Relaxed point defects in Hf5MoN6 (C2/m)

Each is one defect in a periodic cell, named by the atoms that it adds and removes. Nearby atoms may have rearranged, and its site needn't be the most stable one. Unless it was free, the lattice is the bulk crystal's, which may come from another functional.

One Hf vacancy (Hf29Mo6N36), relaxed in r2SCAN:
71
Lattice="0 9.5512 0 -6.4601 -4.7756 -5.1951 -3.6211 0 10.3665" pbc="T T T"
N -5.524 -3.055 -3.859
N -5.515 0 -3.916
N -5.524 3.055 -3.859
Mo -4.502 4.776 -2.662
Hf -7.342 -3.249 -2.636
Hf -7.342 3.249 -2.636
Hf -4.574 -1.574 -2.543
Mo -7.345 0 -2.522
Hf -4.574 1.574 -2.543
N -6.392 -1.664 -1.251
N -6.392 1.664 -1.251
N -3.662 3.113 -1.258
N -6.384 4.776 -1.333
N -3.662 6.438 -1.258
N -3.76 0 -1.223
Hf -2.785 4.776 -0.087
Hf -2.654 -1.479 -0.023
Hf -5.507 0 0.003
Hf -2.654 1.479 -0.023
Hf 0 3.163 0
Hf 0 6.388 0
Hf -5.559 3.258 0.054
Hf -5.559 6.294 0.054
N -1.831 3.154 1.248
N -4.451 4.776 1.25
N -1.831 6.397 1.248
N -7.408 -3.122 1.283
N -4.592 -1.618 1.282
N -7.272 0 1.274
N -4.592 1.618 1.282
N -7.408 3.122 1.283
N -1.866 0 1.361
Mo -6.329 4.776 2.452
Hf -6.461 -1.594 2.602
Hf -6.461 1.594 2.602
Hf -3.621 3.182 2.57
Hf -3.621 6.369 2.57
Mo -3.752 0 2.72
N -8.216 4.776 3.811
N -8.25 -1.621 3.923
N -5.63 0 3.921
N -8.25 1.621 3.923
N -2.673 1.654 3.888
N -5.49 3.157 3.889
N -2.809 4.776 3.898
N -5.49 6.394 3.889
N -2.673 7.898 3.888
Hf -4.522 -1.518 5.117
Hf -4.522 1.518 5.117
Hf -1.811 0 5.183
Hf -7.427 3.296 5.194
Hf -1.811 3.261 5.183
Hf -4.575 4.776 5.169
Hf -7.427 6.255 5.194
Hf -1.811 6.29 5.183
Hf -7.296 0 5.259
N -6.419 -1.663 6.43
N -6.419 1.663 6.43
N -3.69 3.111 6.423
N -6.321 4.776 6.395
N -3.69 6.44 6.423
N -3.697 0 6.504
Hf -5.507 3.202 7.715
Mo -2.736 4.776 7.694
Hf -5.507 6.349 7.715
Mo -5.579 0 7.834
Hf -2.739 1.527 7.808
Hf -2.739 8.025 7.808
N -4.557 1.721 9.031
N -4.557 7.83 9.031
N -4.566 4.776 9.087
